Relaxed point defects in TaGe2 (P6222)

Each is one defect in a periodic cell, named by the atoms that it adds and removes. Nearby atoms may have rearranged, and its site needn't be the most stable one. Unless it was free, the lattice is the bulk crystal's, which may come from another functional.

Mn in place of one Ta atom (Ge48MnTa23, net moment 3.3 μB), relaxed in r2SCAN:
72
Lattice="4.9704 8.609 0 4.9704 -8.609 0 0 0 -13.488" pbc="T T T"
Ge 4.975 -7.203 -13.481
Ge 4.966 -1.406 -13.481
Ta 4.97 4.304 -13.483
Ge 1.266 -0.704 -11.252
Ge 3.704 0.704 -11.252
Ge 3.706 -5.012 -11.242
Ge 6.235 -3.597 -11.242
Ta 3.727 -2.151 -11.232
Ge 6.197 -0.707 -11.232
Ge 8.714 0.707 -11.232
Ta 6.194 2.149 -11.242
Ta 1.243 2.151 -11.232
Ge 3.707 3.599 -11.235
Ge 6.234 5.01 -11.235
Ta 3.746 6.46 -11.242
Ta 3.727 -6.457 -8.989
Ge 6.235 -5.011 -8.989
Ge 3.706 -3.598 -8.989
Ta 6.214 -2.152 -8.989
Ge 3.754 -0.701 -8.992
Ge 8.729 -0.706 -8.989
Ge 1.216 0.701 -8.992
Ge 6.182 0.706 -8.989
Ta 3.729 2.155 -8.984
Ge 6.235 3.594 -8.991
Ge 3.706 5.015 -8.991
Ta 6.211 6.454 -8.984
Ge 4.973 -7.199 -6.748
Ta 4.97 -4.304 -6.745
Ge 2.485 -2.897 -6.744
Ge 7.456 -2.896 -6.744
Ge 4.968 -1.41 -6.748
Ta 2.485 0 -6.744
Ta 7.456 0 -6.744
Ge 4.968 1.41 -6.74
Ge 2.485 2.897 -6.744
Ge 7.456 2.896 -6.744
Ta 4.97 4.304 -6.743
Ge 4.973 7.199 -6.74
Ta 6.211 -6.454 -4.504
Ge 3.706 -5.015 -4.497
Ge 6.235 -3.594 -4.497
Ta 3.729 -2.155 -4.504
Ge 1.216 -0.701 -4.496
Ge 6.182 -0.706 -4.499
Ge 3.754 0.701 -4.496
Ge 8.729 0.706 -4.499
Ta 6.214 2.152 -4.499
Ge 3.706 3.598 -4.499
Ge 6.235 5.011 -4.499
Ta 3.727 6.457 -4.499
Ge 6.234 -5.01 -2.253
Ge 3.707 -3.599 -2.253
Ta 1.243 -2.151 -2.256
Ge 8.714 -0.707 -2.256
Ge 6.197 0.707 -2.256
Ta 3.727 2.151 -2.256
Ta 3.746 -6.46 -2.246
Ta 6.194 -2.149 -2.246
Ge 3.704 -0.704 -2.236
Ge 1.266 0.704 -2.236
Ge 6.235 3.597 -2.246
Ge 3.706 5.012 -2.246
Ta 4.97 -4.304 -0.005
Ge 2.485 -2.91 0
Ge 7.456 -2.896 0
Mn 2.485 0 0
Ta 7.456 0 0
Ge 4.966 1.406 -0.007
Ge 2.485 2.91 0
Ge 7.456 2.896 0
Ge 4.975 7.203 -0.007
